Relaxed structures from a DFT study of these cases:
- a 2-atom Ag cluster on bare WC(0001), ending in W
- a single Ag adatom on bare WC(0001), ending in W
- a 3-atom Ag cluster on bare WC(0001), ending in W
- a 4-atom Ag cluster on bare WC(0001), ending in W
- a 5-atom Ag cluster on bare WC(0001), ending in W
- a 6-atom Ag cluster on bare WC(0001), ending in W

They can include metastable forms and reference structures, such as a clean host or a free molecule. Learned potentials proposed many of the starting structures, and made any amorphous part.

A slab (Ag5C36W48), relaxed in r2SCAN+rVV10 with the first 36 atoms held:
89
Lattice="10.0706 0 0 -5.0353 8.7213 0 0 0 27" pbc="T T F"
W 0 0 2
W 5.035 0 2
W 2.518 1.454 2
W 7.553 1.454 2
W 0 2.907 2
W 5.035 2.907 2
W -2.518 4.361 2
W 2.518 4.361 2
W 0 5.814 2
W 5.035 5.814 2
W -2.518 7.268 2
W 2.518 7.268 2
C 1.678 0 3.416
C 6.714 0 3.416
C -0.839 1.454 3.416
C 4.196 1.454 3.416
C 1.678 2.907 3.416
C 6.714 2.907 3.416
C -0.839 4.361 3.416
C 4.196 4.361 3.416
C -3.357 5.814 3.416
C 1.678 5.814 3.416
C -0.839 7.268 3.416
C 4.196 7.268 3.416
W 0 0 4.833
W 5.035 0 4.833
W 2.518 1.454 4.833
W 7.553 1.454 4.833
W 0 2.907 4.833
W 5.035 2.907 4.833
W -2.518 4.361 4.833
W 2.518 4.361 4.833
W 0 5.814 4.833
W 5.035 5.814 4.833
W -2.518 7.268 4.833
W 2.518 7.268 4.833
C 1.682 0 6.26
C 6.711 0 6.252
C -0.839 1.452 6.25
C 4.194 1.454 6.258
C 1.681 2.904 6.257
C 6.712 2.909 6.253
C -0.84 4.36 6.253
C 4.196 4.361 6.253
C -3.355 5.818 6.257
C 1.677 5.813 6.253
C -0.842 7.267 6.258
C 4.197 7.269 6.251
W 0.002 0 7.666
W 5.034 0 7.67
W 2.519 1.452 7.681
W 7.553 1.454 7.659
W 0 2.905 7.662
W 5.034 2.907 7.668
W -2.518 4.362 7.665
W 2.517 4.359 7.665
W -0.002 5.814 7.667
W 5.035 5.816 7.662
W -2.517 7.269 7.681
W 2.518 7.268 7.659
C 1.681 0 9.129
C 6.721 0 9.089
C 9.227 1.449 9.09
C 4.203 1.459 9.122
C 1.677 2.906 9.108
C 6.715 2.91 9.095
C -0.84 4.355 9.093
C 4.195 4.367 9.093
C -3.358 5.816 9.108
C 1.68 5.813 9.095
C -0.832 7.263 9.122
C 4.192 7.273 9.09
W 5.093 0 10.45
W 7.559 1.456 10.443
W -0.03 2.915 10.444
W 5.005 5.807 10.444
W 2.524 7.267 10.442
W 10.035 0 10.455
W 2.496 1.48 10.517
W 5.06 2.932 10.463
W 7.557 4.335 10.459
W 2.522 4.386 10.459
W 0.025 5.79 10.463
W -2.54 7.242 10.517
Ag 4.15 1.451 12.724
Ag 1.682 2.849 12.742
Ag -3.353 5.873 12.742
Ag -0.886 7.271 12.724
Ag 1.723 0 12.809

A slab (Ag5C36W48), relaxed in r2SCAN+rVV10 with the first 36 atoms held:
89
Lattice="10.0706 0 0 -5.0353 8.7213 0 0 0 27" pbc="T T F"
W 0 0 2
W 5.035 0 2
W 2.518 1.454 2
W 7.553 1.454 2
W 0 2.907 2
W 5.035 2.907 2
W -2.518 4.361 2
W 2.518 4.361 2
W 0 5.814 2
W 5.035 5.814 2
W -2.518 7.268 2
W 2.518 7.268 2
C 1.678 0 3.416
C 6.714 0 3.416
C -0.839 1.454 3.416
C 4.196 1.454 3.416
C 1.678 2.907 3.416
C 6.714 2.907 3.416
C -0.839 4.361 3.416
C 4.196 4.361 3.416
C -3.357 5.814 3.416
C 1.678 5.814 3.416
C -0.839 7.268 3.416
C 4.196 7.268 3.416
W 0 0 4.833
W 5.035 0 4.833
W 2.518 1.454 4.833
W 7.553 1.454 4.833
W 0 2.907 4.833
W 5.035 2.907 4.833
W -2.518 4.361 4.833
W 2.518 4.361 4.833
W 0 5.814 4.833
W 5.035 5.814 4.833
W -2.518 7.268 4.833
W 2.518 7.268 4.833
C 1.676 0.001 6.26
C 6.714 0 6.253
C -0.838 1.452 6.261
C 4.194 1.454 6.254
C 1.679 2.908 6.257
C 6.714 2.905 6.253
C -0.838 4.359 6.254
C 4.196 4.362 6.254
C -3.357 5.814 6.253
C 1.679 5.815 6.254
C -0.841 7.267 6.253
C 4.197 7.27 6.258
W 0.001 0.001 7.681
W 2.517 1.454 7.673
W 7.553 1.452 7.668
W 0.001 2.906 7.673
W 5.036 2.907 7.663
W 2.519 4.363 7.667
W 7.552 4.359 7.662
W -0.001 5.814 7.663
W 5.037 5.814 7.666
W -2.519 7.267 7.668
W 2.517 7.269 7.666
W -0.002 8.72 7.662
C 1.686 0.003 9.13
C -0.841 1.462 9.13
C 4.202 1.452 9.096
C 1.686 2.921 9.111
C 6.712 2.907 9.098
C -0.843 4.366 9.096
C 4.204 4.362 9.099
C 1.675 5.822 9.099
C 6.716 5.803 9.095
C -0.838 7.266 9.098
C 4.193 7.263 9.108
C 1.668 8.718 9.095
W 7.545 4.361 10.447
W 0.004 8.715 10.447
W 2.566 1.473 10.465
W 7.512 1.454 10.461
W 5.04 2.91 10.45
W -0.008 2.959 10.465
W 2.529 4.381 10.465
W 0 5.82 10.45
W 5.042 5.789 10.459
W -2.497 7.232 10.461
W 2.493 7.261 10.459
W 5.013 8.683 10.499
Ag 9.215 1.466 12.71
Ag 1.675 2.901 12.736
Ag -3.338 8.713 12.71
Ag 4.23 7.326 12.763
Ag 0.774 1.341 14.858

A slab (Ag5C36W48), relaxed in r2SCAN+rVV10 with the first 36 atoms held:
89
Lattice="10.0706 0 0 -5.0353 8.7213 0 0 0 27" pbc="T T F"
W 0 0 2
W 5.035 0 2
W 2.518 1.454 2
W 7.553 1.454 2
W 0 2.907 2
W 5.035 2.907 2
W -2.518 4.361 2
W 2.518 4.361 2
W 0 5.814 2
W 5.035 5.814 2
W -2.518 7.268 2
W 2.518 7.268 2
C 1.678 0 3.416
C 6.714 0 3.416
C -0.839 1.454 3.416
C 4.196 1.454 3.416
C 1.678 2.907 3.416
C 6.714 2.907 3.416
C -0.839 4.361 3.416
C 4.196 4.361 3.416
C -3.357 5.814 3.416
C 1.678 5.814 3.416
C -0.839 7.268 3.416
C 4.196 7.268 3.416
W 0 0 4.833
W 5.035 0 4.833
W 2.518 1.454 4.833
W 7.553 1.454 4.833
W 0 2.907 4.833
W 5.035 2.907 4.833
W -2.518 4.361 4.833
W 2.518 4.361 4.833
W 0 5.814 4.833
W 5.035 5.814 4.833
W -2.518 7.268 4.833
W 2.518 7.268 4.833
C 6.714 0.002 6.254
C -0.839 1.454 6.254
C 4.197 1.454 6.254
C 1.677 2.906 6.253
C 6.715 2.91 6.259
C -0.841 4.362 6.261
C 4.196 4.361 6.254
C -3.355 5.814 6.261
C 1.676 5.814 6.255
C -0.839 7.268 6.259
C 4.196 7.266 6.253
C -3.356 8.719 6.255
W 5.037 0.002 7.666
W 2.518 1.453 7.662
W 7.554 1.454 7.666
W -0.001 2.906 7.668
W 5.035 2.908 7.666
W -2.517 4.363 7.682
W 2.516 4.359 7.661
W -0.001 5.814 7.674
W 5.035 5.813 7.668
W -2.517 7.267 7.674
W 2.517 7.267 7.662
W 5.034 8.719 7.661
C 1.673 0.004 9.098
C 6.72 0.002 9.099
C 9.236 1.444 9.095
C 4.195 1.46 9.099
C 1.681 2.903 9.097
C 6.713 2.907 9.111
C -0.831 4.361 9.129
C 4.185 4.36 9.095
C -3.361 5.822 9.129
C 1.684 5.812 9.098
C -0.832 7.281 9.113
C 4.191 7.268 9.097
W 2.52 1.456 10.447
W 2.521 4.353 10.447
W 2.518 7.271 10.447
W 5.027 8.72 10.447
W 5.047 0.02 10.464
W 7.563 1.429 10.46
W 0.02 2.869 10.457
W 5.009 2.904 10.46
W 7.535 4.33 10.496
W 0.047 5.833 10.475
W 4.992 5.812 10.457
W -2.525 7.318 10.475
Ag -0.807 4.368 12.713
Ag -3.367 5.846 12.713
Ag -0.854 7.242 12.729
Ag 6.732 2.94 12.763
Ag -2.423 4.524 14.867

A slab (Ag5C36W48), relaxed in RPBE with the first 36 atoms held:
89
Lattice="10.0706 0 0 -5.0353 8.7213 0 0 0 27" pbc="T T F"
W 0 0 2
W 5.035 0 2
W 2.518 1.454 2
W 7.553 1.454 2
W 0 2.907 2
W 5.035 2.907 2
W -2.518 4.361 2
W 2.518 4.361 2
W 0 5.814 2
W 5.035 5.814 2
W -2.518 7.268 2
W 2.518 7.268 2
C 1.678 0 3.416
C 6.714 0 3.416
C -0.839 1.454 3.416
C 4.196 1.454 3.416
C 1.678 2.907 3.416
C 6.714 2.907 3.416
C -0.839 4.361 3.416
C 4.196 4.361 3.416
C -3.357 5.814 3.416
C 1.678 5.814 3.416
C -0.839 7.268 3.416
C 4.196 7.268 3.416
W 0 0 4.833
W 5.035 0 4.833
W 2.518 1.454 4.833
W 7.553 1.454 4.833
W 0 2.907 4.833
W 5.035 2.907 4.833
W -2.518 4.361 4.833
W 2.518 4.361 4.833
W 0 5.814 4.833
W 5.035 5.814 4.833
W -2.518 7.268 4.833
W 2.518 7.268 4.833
C 1.682 0 6.281
C 6.711 0 6.27
C 4.194 1.454 6.278
C 9.231 1.452 6.268
C 1.681 2.903 6.276
C 6.713 2.909 6.27
C -0.839 4.359 6.27
C 4.196 4.362 6.27
C -3.354 5.818 6.276
C 1.678 5.813 6.27
C -0.841 7.267 6.278
C 4.196 7.269 6.268
W 0.001 0 7.702
W 5.032 0 7.708
W 2.52 1.451 7.721
W 7.551 1.454 7.694
W 0 2.903 7.697
W 5.034 2.91 7.701
W -2.517 4.362 7.699
W 2.519 4.359 7.699
W -0.001 5.812 7.701
W 5.035 5.819 7.697
W -2.515 7.27 7.721
W 2.516 7.268 7.694
C 6.717 0 9.144
C 9.226 1.448 9.142
C 6.715 2.91 9.145
C -0.839 4.353 9.143
C 4.197 4.369 9.143
C 1.679 5.812 9.145
C 4.191 7.274 9.142
C 1.684 0 9.191
C 4.201 1.46 9.176
C 1.679 2.904 9.159
C -3.356 5.817 9.159
C -0.834 7.261 9.176
W 5.082 0 10.523
W 10.036 0 10.523
W 7.557 1.456 10.508
W -0.025 2.911 10.509
W 5.057 2.932 10.526
W 7.558 4.339 10.521
W 2.523 4.383 10.521
W 0.022 5.789 10.526
W 5.01 5.811 10.509
W 2.522 7.266 10.508
W 2.498 1.489 10.603
W -2.538 7.232 10.603
Ag 4.188 1.485 12.883
Ag 1.657 2.906 12.904
Ag 6.692 5.816 12.904
Ag -0.848 7.236 12.883
Ag 1.699 0 12.97

A slab (Ag5C36W48), relaxed in PBEsol with the first 36 atoms held:
89
Lattice="10.0706 0 0 -5.0353 8.7213 0 0 0 27" pbc="T T F"
W 0 0 2
W 5.035 0 2
W 2.518 1.454 2
W 7.553 1.454 2
W 0 2.907 2
W 5.035 2.907 2
W -2.518 4.361 2
W 2.518 4.361 2
W 0 5.814 2
W 5.035 5.814 2
W -2.518 7.268 2
W 2.518 7.268 2
C 1.678 0 3.416
C 6.714 0 3.416
C -0.839 1.454 3.416
C 4.196 1.454 3.416
C 1.678 2.907 3.416
C 6.714 2.907 3.416
C -0.839 4.361 3.416
C 4.196 4.361 3.416
C -3.357 5.814 3.416
C 1.678 5.814 3.416
C -0.839 7.268 3.416
C 4.196 7.268 3.416
W 0 0 4.833
W 5.035 0 4.833
W 2.518 1.454 4.833
W 7.553 1.454 4.833
W 0 2.907 4.833
W 5.035 2.907 4.833
W -2.518 4.361 4.833
W 2.518 4.361 4.833
W 0 5.814 4.833
W 5.035 5.814 4.833
W -2.518 7.268 4.833
W 2.518 7.268 4.833
C 6.711 0 6.245
C -0.839 1.452 6.245
C 6.712 2.909 6.246
C -0.84 4.36 6.247
C 4.196 4.361 6.247
C 1.677 5.813 6.246
C 4.197 7.269 6.245
C 1.682 0 6.253
C 4.194 1.454 6.252
C 1.681 2.904 6.25
C -3.355 5.818 6.25
C -0.842 7.267 6.252
W 0.003 0 7.659
W 5.034 0 7.663
W 2.518 1.452 7.672
W 7.553 1.454 7.651
W 0 2.906 7.654
W 5.034 2.907 7.66
W -2.518 4.362 7.657
W 2.517 4.36 7.657
W -0.001 5.814 7.66
W 5.035 5.816 7.654
W -2.517 7.27 7.672
W 2.518 7.268 7.651
C 1.682 0 9.115
C 6.723 0 9.075
C 9.227 1.45 9.077
C 4.201 1.458 9.109
C 1.677 2.907 9.093
C 6.715 2.908 9.082
C -0.841 4.356 9.081
C 4.195 4.365 9.081
C 1.68 5.813 9.082
C 6.713 5.814 9.093
C -0.834 7.264 9.109
C 4.192 7.272 9.077
W 5.097 0 10.435
W 10.033 0 10.438
W 7.559 1.456 10.423
W -0.029 2.914 10.427
W 5.059 2.932 10.446
W 7.557 4.336 10.44
W 2.521 4.386 10.44
W 0.024 5.79 10.446
W 5.006 5.807 10.427
W 2.524 7.266 10.423
W 2.495 1.484 10.492
W -2.54 7.238 10.492
Ag 4.147 1.44 12.675
Ag 1.691 2.836 12.694
Ag -3.344 5.885 12.694
Ag -0.888 7.281 12.675
Ag 1.73 0 12.758

A slab (Ag5C36W48), relaxed in RPBE with the first 36 atoms held:
89
Lattice="10.0706 0 0 -5.0353 8.7213 0 0 0 27" pbc="T T F"
W 0 0 2
W 5.035 0 2
W 2.518 1.454 2
W 7.553 1.454 2
W 0 2.907 2
W 5.035 2.907 2
W -2.518 4.361 2
W 2.518 4.361 2
W 0 5.814 2
W 5.035 5.814 2
W -2.518 7.268 2
W 2.518 7.268 2
C 1.678 0 3.416
C 6.714 0 3.416
C -0.839 1.454 3.416
C 4.196 1.454 3.416
C 1.678 2.907 3.416
C 6.714 2.907 3.416
C -0.839 4.361 3.416
C 4.196 4.361 3.416
C -3.357 5.814 3.416
C 1.678 5.814 3.416
C -0.839 7.268 3.416
C 4.196 7.268 3.416
W 0 0 4.833
W 5.035 0 4.833
W 2.518 1.454 4.833
W 7.553 1.454 4.833
W 0 2.907 4.833
W 5.035 2.907 4.833
W -2.518 4.361 4.833
W 2.518 4.361 4.833
W 0 5.814 4.833
W 5.035 5.814 4.833
W -2.518 7.268 4.833
W 2.518 7.268 4.833
C 1.676 0.001 6.278
C 6.715 0 6.272
C -0.837 1.452 6.278
C 4.193 1.454 6.272
C 1.679 2.907 6.275
C 6.715 2.905 6.271
C -0.838 4.358 6.272
C 4.196 4.361 6.272
C -3.357 5.815 6.272
C 1.679 5.815 6.272
C -0.842 7.268 6.271
C 4.198 7.271 6.275
W 0.001 0.001 7.719
W 5.034 -0.001 7.697
W 2.515 1.453 7.71
W 7.555 1.452 7.704
W 0.001 2.905 7.71
W 5.036 2.906 7.698
W -2.518 4.36 7.697
W 2.518 4.362 7.7
W -0.001 5.814 7.698
W 5.036 5.815 7.7
W -2.52 7.269 7.704
W 2.518 7.269 7.7
C 6.714 2.906 9.149
C 4.204 4.362 9.149
C 1.676 5.822 9.149
C 6.716 5.806 9.147
C -0.84 7.268 9.149
C 1.67 8.72 9.147
C 1.68 0.004 9.188
C -0.837 1.457 9.188
C 4.198 1.453 9.15
C 1.685 2.918 9.164
C -0.841 4.362 9.15
C 4.196 7.268 9.162
W 2.557 1.474 10.54
W 7.518 1.454 10.53
W 5.041 2.91 10.515
W -0.003 2.951 10.539
W 2.528 4.379 10.53
W 7.546 4.361 10.513
W -0.001 5.82 10.515
W 5.04 5.793 10.524
W -2.5 7.238 10.531
W 2.496 7.261 10.525
W 0.004 8.716 10.514
W 5.012 8.681 10.588
Ag 9.195 1.487 12.88
Ag 1.704 2.955 12.9
Ag 4.194 7.264 12.922
Ag -3.311 8.708 12.88
Ag 0.791 1.371 15.127

A slab (Ag5C36W48), relaxed in PBEsol with the first 36 atoms held:
89
Lattice="10.0706 0 0 -5.0353 8.7213 0 0 0 27" pbc="T T F"
W 0 0 2
W 5.035 0 2
W 2.518 1.454 2
W 7.553 1.454 2
W 0 2.907 2
W 5.035 2.907 2
W -2.518 4.361 2
W 2.518 4.361 2
W 0 5.814 2
W 5.035 5.814 2
W -2.518 7.268 2
W 2.518 7.268 2
C 1.678 0 3.416
C 6.714 0 3.416
C -0.839 1.454 3.416
C 4.196 1.454 3.416
C 1.678 2.907 3.416
C 6.714 2.907 3.416
C -0.839 4.361 3.416
C 4.196 4.361 3.416
C -3.357 5.814 3.416
C 1.678 5.814 3.416
C -0.839 7.268 3.416
C 4.196 7.268 3.416
W 0 0 4.833
W 5.035 0 4.833
W 2.518 1.454 4.833
W 7.553 1.454 4.833
W 0 2.907 4.833
W 5.035 2.907 4.833
W -2.518 4.361 4.833
W 2.518 4.361 4.833
W 0 5.814 4.833
W 5.035 5.814 4.833
W -2.518 7.268 4.833
W 2.518 7.268 4.833
C 6.714 0 6.247
C 4.194 1.454 6.247
C 6.714 2.905 6.246
C -0.838 4.359 6.247
C 4.196 4.361 6.248
C -3.357 5.814 6.247
C 1.679 5.815 6.247
C -0.841 7.267 6.246
C 1.677 0.001 6.253
C -0.838 1.452 6.253
C 1.679 2.908 6.251
C 4.197 7.27 6.251
W 0.001 0.001 7.672
W 2.517 1.454 7.664
W 7.553 1.453 7.66
W 0 2.907 7.664
W 5.036 2.907 7.654
W 2.519 4.363 7.659
W 7.552 4.359 7.653
W -0.001 5.814 7.654
W 5.036 5.814 7.658
W -2.519 7.268 7.66
W 2.517 7.269 7.657
W -0.001 8.72 7.653
C 1.685 0.003 9.116
C -0.84 1.461 9.116
C 4.204 1.452 9.082
C 1.685 2.918 9.098
C 6.712 2.909 9.084
C -0.844 4.367 9.082
C 4.204 4.36 9.086
C 1.674 5.821 9.086
C 6.715 5.805 9.082
C -0.838 7.267 9.084
C 4.193 7.263 9.092
C 1.67 8.718 9.082
W 2.568 1.472 10.446
W 7.512 1.454 10.444
W 5.042 2.91 10.43
W -0.009 2.961 10.446
W 2.528 4.378 10.448
W 7.544 4.363 10.428
W -0.001 5.821 10.43
W 5.039 5.79 10.442
W -2.497 7.233 10.444
W 2.495 7.259 10.442
W 0.006 8.715 10.428
W 5.013 8.683 10.475
Ag 9.221 1.464 12.663
Ag 1.668 2.889 12.689
Ag 4.238 7.342 12.717
Ag -3.343 8.718 12.663
Ag 0.772 1.337 14.797

A slab (Ag6C36W48), relaxed in r2SCAN+rVV10 with the first 36 atoms held:
90
Lattice="10.0706 0 0 -5.0353 8.7213 0 0 0 27" pbc="T T F"
W 0 0 2
W 5.035 0 2
W 2.518 1.454 2
W 7.553 1.454 2
W 0 2.907 2
W 5.035 2.907 2
W -2.518 4.361 2
W 2.518 4.361 2
W 0 5.814 2
W 5.035 5.814 2
W -2.518 7.268 2
W 2.518 7.268 2
C 1.678 0 3.416
C 6.714 0 3.416
C -0.839 1.454 3.416
C 4.196 1.454 3.416
C 1.678 2.907 3.416
C 6.714 2.907 3.416
C -0.839 4.361 3.416
C 4.196 4.361 3.416
C -3.357 5.814 3.416
C 1.678 5.814 3.416
C -0.839 7.268 3.416
C 4.196 7.268 3.416
W 0 0 4.833
W 5.035 0 4.833
W 2.518 1.454 4.833
W 7.553 1.454 4.833
W 0 2.907 4.833
W 5.035 2.907 4.833
W -2.518 4.361 4.833
W 2.518 4.361 4.833
W 0 5.814 4.833
W 5.035 5.814 4.833
W -2.518 7.268 4.833
W 2.518 7.268 4.833
C 1.68 0 6.258
C 6.71 0 6.255
C -0.839 1.452 6.251
C 4.195 1.452 6.259
C 1.68 2.904 6.255
C 6.713 2.908 6.251
C -0.838 4.361 6.251
C 4.197 4.36 6.252
C -3.355 5.817 6.255
C 1.678 5.814 6.251
C -0.84 7.269 6.258
C 4.196 7.269 6.251
W 0.002 0 7.668
W 5.034 0 7.679
W 2.518 1.453 7.679
W 7.552 1.453 7.662
W 0 2.907 7.662
W 5.034 2.905 7.668
W -2.518 4.361 7.662
W 2.518 4.36 7.662
W -0.001 5.816 7.668
W 5.036 5.815 7.662
W -2.517 7.269 7.678
W 2.517 7.268 7.662
C 1.677 0 9.124
C 6.717 0 9.102
C 4.197 1.455 9.125
C 9.23 1.451 9.092
C 1.676 2.911 9.102
C 6.712 2.909 9.092
C -0.837 4.361 9.092
C 4.199 4.36 9.092
C 1.677 5.812 9.092
C 6.712 5.811 9.102
C -0.839 7.266 9.124
C 4.195 7.27 9.092
W 7.576 1.47 10.448
W -0.025 2.919 10.448
W 7.556 4.333 10.448
W 2.52 4.389 10.448
W 5.01 5.803 10.448
W 2.54 7.252 10.448
W 5.077 -0.001 10.494
W 10.039 0 10.466
W 2.496 1.49 10.494
W 5.051 2.935 10.467
W 0.016 5.787 10.466
W -2.538 7.233 10.494
Ag 6.643 0 12.737
Ag 1.713 2.846 12.737
Ag -3.322 5.875 12.735
Ag 1.716 0 12.779
Ag 4.177 1.42 12.777
Ag -0.858 7.301 12.779

A slab (Ag6C36W48), relaxed in r2SCAN+rVV10 with the first 36 atoms held:
90
Lattice="10.0706 0 0 -5.0353 8.7213 0 0 0 27" pbc="T T F"
W 0 0 2
W 5.035 0 2
W 2.518 1.454 2
W 7.553 1.454 2
W 0 2.907 2
W 5.035 2.907 2
W -2.518 4.361 2
W 2.518 4.361 2
W 0 5.814 2
W 5.035 5.814 2
W -2.518 7.268 2
W 2.518 7.268 2
C 1.678 0 3.416
C 6.714 0 3.416
C -0.839 1.454 3.416
C 4.196 1.454 3.416
C 1.678 2.907 3.416
C 6.714 2.907 3.416
C -0.839 4.361 3.416
C 4.196 4.361 3.416
C -3.357 5.814 3.416
C 1.678 5.814 3.416
C -0.839 7.268 3.416
C 4.196 7.268 3.416
W 0 0 4.833
W 5.035 0 4.833
W 2.518 1.454 4.833
W 7.553 1.454 4.833
W 0 2.907 4.833
W 5.035 2.907 4.833
W -2.518 4.361 4.833
W 2.518 4.361 4.833
W 0 5.814 4.833
W 5.035 5.814 4.833
W -2.518 7.268 4.833
W 2.518 7.268 4.833
C 6.714 0.001 6.251
C -0.838 1.452 6.254
C 4.196 1.457 6.253
C 1.678 2.908 6.254
C 6.715 2.909 6.258
C -0.843 4.359 6.256
C 4.197 4.364 6.257
C 1.678 5.814 6.251
C 6.713 5.812 6.26
C -0.842 7.268 6.251
C 4.199 7.265 6.256
C -3.356 8.72 6.256
W 5.035 0 7.659
W 2.517 1.454 7.666
W 7.552 1.455 7.666
W -0.001 2.907 7.667
W 5.036 2.91 7.669
W 2.519 4.362 7.666
W 7.552 4.36 7.678
W 0 5.813 7.66
W 5.037 5.815 7.679
W -2.519 7.266 7.67
W 2.517 7.268 7.661
W -5.034 8.72 7.667
C 1.687 0.003 9.116
C 6.709 -0.001 9.091
C -0.838 1.452 9.095
C 4.199 1.451 9.092
C 1.674 2.911 9.097
C 6.713 2.899 9.119
C -0.836 4.356 9.108
C 4.192 4.367 9.115
C 1.676 5.816 9.088
C 6.714 5.808 9.128
C -0.835 7.271 9.085
C 4.192 7.267 9.104
W 5.007 2.871 10.45
W 0.023 5.831 10.437
W 2.49 7.272 10.447
W -0.001 8.714 10.445
W 10.037 0.023 10.452
W 7.556 1.424 10.458
W 2.534 1.478 10.461
W 0.021 2.895 10.465
W -2.49 4.362 10.511
W 2.488 4.358 10.462
W 5.016 5.838 10.518
W -2.471 7.27 10.461
Ag 6.728 2.972 12.73
Ag -0.909 4.417 12.745
Ag 4.219 4.387 12.741
Ag -3.411 8.679 12.676
Ag 4.225 7.21 12.777
Ag 6.677 5.793 12.86

A slab (Ag6C36W48), relaxed in r2SCAN+rVV10 with the first 36 atoms held:
90
Lattice="10.0706 0 0 -5.0353 8.7213 0 0 0 27" pbc="T T F"
W 0 0 2
W 5.035 0 2
W 2.518 1.454 2
W 7.553 1.454 2
W 0 2.907 2
W 5.035 2.907 2
W -2.518 4.361 2
W 2.518 4.361 2
W 0 5.814 2
W 5.035 5.814 2
W -2.518 7.268 2
W 2.518 7.268 2
C 1.678 0 3.416
C 6.714 0 3.416
C -0.839 1.454 3.416
C 4.196 1.454 3.416
C 1.678 2.907 3.416
C 6.714 2.907 3.416
C -0.839 4.361 3.416
C 4.196 4.361 3.416
C -3.357 5.814 3.416
C 1.678 5.814 3.416
C -0.839 7.268 3.416
C 4.196 7.268 3.416
W 0 0 4.833
W 5.035 0 4.833
W 2.518 1.454 4.833
W 7.553 1.454 4.833
W 0 2.907 4.833
W 5.035 2.907 4.833
W -2.518 4.361 4.833
W 2.518 4.361 4.833
W 0 5.814 4.833
W 5.035 5.814 4.833
W -2.518 7.268 4.833
W 2.518 7.268 4.833
C 1.678 0.001 6.253
C 4.198 1.451 6.256
C 9.229 1.453 6.252
C 1.68 2.908 6.253
C 6.714 2.905 6.252
C -0.838 4.362 6.252
C 4.196 4.361 6.253
C -3.357 5.816 6.253
C 1.68 5.815 6.258
C -0.839 7.27 6.258
C 4.193 7.268 6.256
C 1.677 8.719 6.262
W -0.001 0.002 7.663
W 5.036 -0.001 7.681
W 2.518 1.454 7.664
W 7.551 1.451 7.67
W 0 2.908 7.66
W 5.037 2.907 7.663
W -2.517 4.361 7.66
W 2.519 4.361 7.667
W 0 5.815 7.669
W 5.035 5.814 7.664
W -2.518 7.269 7.667
W 2.517 7.268 7.681
C 1.671 0.004 9.095
C -0.838 1.458 9.093
C 4.193 1.46 9.103
C 1.677 2.906 9.096
C 6.717 2.911 9.093
C -0.843 4.355 9.091
C 4.203 4.356 9.095
C -3.357 5.812 9.097
C 1.677 5.803 9.118
C -0.849 7.261 9.118
C 4.203 7.269 9.103
C 1.676 8.717 9.144
W 0 2.901 10.443
W 7.548 4.358 10.443
W 0.02 0.018 10.451
W 4.994 0.031 10.495
W 2.493 1.464 10.454
W 7.58 1.501 10.465
W 5.04 2.934 10.451
W 2.532 4.332 10.469
W -0.024 5.773 10.452
W 5.056 5.798 10.455
W 2.564 7.248 10.495
W -2.55 7.266 10.469
Ag 6.727 0.024 12.719
Ag 1.675 5.808 12.741
Ag -0.841 7.262 12.741
Ag 4.237 1.386 12.763
Ag 4.116 7.269 12.763
Ag 0.912 7.39 14.862

A slab (Ag6C36W48), relaxed in r2SCAN+rVV10 with the first 36 atoms held:
90
Lattice="10.0706 0 0 -5.0353 8.7213 0 0 0 27" pbc="T T F"
W 0 0 2
W 5.035 0 2
W 2.518 1.454 2
W 7.553 1.454 2
W 0 2.907 2
W 5.035 2.907 2
W -2.518 4.361 2
W 2.518 4.361 2
W 0 5.814 2
W 5.035 5.814 2
W -2.518 7.268 2
W 2.518 7.268 2
C 1.678 0 3.416
C 6.714 0 3.416
C -0.839 1.454 3.416
C 4.196 1.454 3.416
C 1.678 2.907 3.416
C 6.714 2.907 3.416
C -0.839 4.361 3.416
C 4.196 4.361 3.416
C -3.357 5.814 3.416
C 1.678 5.814 3.416
C -0.839 7.268 3.416
C 4.196 7.268 3.416
W 0 0 4.833
W 5.035 0 4.833
W 2.518 1.454 4.833
W 7.553 1.454 4.833
W 0 2.907 4.833
W 5.035 2.907 4.833
W -2.518 4.361 4.833
W 2.518 4.361 4.833
W 0 5.814 4.833
W 5.035 5.814 4.833
W -2.518 7.268 4.833
W 2.518 7.268 4.833
C 1.678 0 6.257
C 6.712 -0.001 6.257
C -0.84 1.454 6.253
C 4.196 1.452 6.258
C 1.68 2.906 6.255
C 6.714 2.907 6.253
C -0.838 4.362 6.254
C 4.197 4.361 6.253
C -3.357 5.816 6.254
C 1.679 5.814 6.257
C -0.839 7.268 6.26
C 4.194 7.269 6.255
W 10.068 0.001 7.665
W 2.518 1.453 7.671
W 7.553 1.455 7.664
W 0.001 2.907 7.663
W 5.036 2.907 7.664
W -2.518 4.361 7.661
W 2.519 4.359 7.665
W 0 5.814 7.67
W 5.035 5.815 7.663
W -2.518 7.268 7.67
W 2.516 7.268 7.67
W -0.001 8.72 7.676
C 1.665 0.001 9.11
C 6.716 0.004 9.112
C -0.839 1.461 9.095
C 4.198 1.458 9.113
C 1.678 2.905 9.099
C 6.719 2.916 9.093
C -0.841 4.355 9.096
C 4.202 4.364 9.095
C 1.686 5.803 9.11
C 6.709 5.809 9.096
C -0.845 7.258 9.127
C 4.194 7.267 9.099
W 7.551 4.358 10.448
W 5.049 0.025 10.478
W 10.051 0.006 10.461
W 2.498 1.48 10.472
W 7.569 1.482 10.453
W -0.003 2.903 10.451
W 5.051 2.935 10.453
W 2.533 4.347 10.461
W 0.001 5.766 10.467
W 5.033 5.81 10.451
W -2.561 7.245 10.467
W 2.55 7.264 10.472
Ag 1.731 0.008 12.726
Ag 1.659 5.864 12.726
Ag -0.878 7.202 12.721
Ag 1.676 8.713 12.749
Ag 4.19 1.446 12.75
Ag -0.072 8.593 14.854
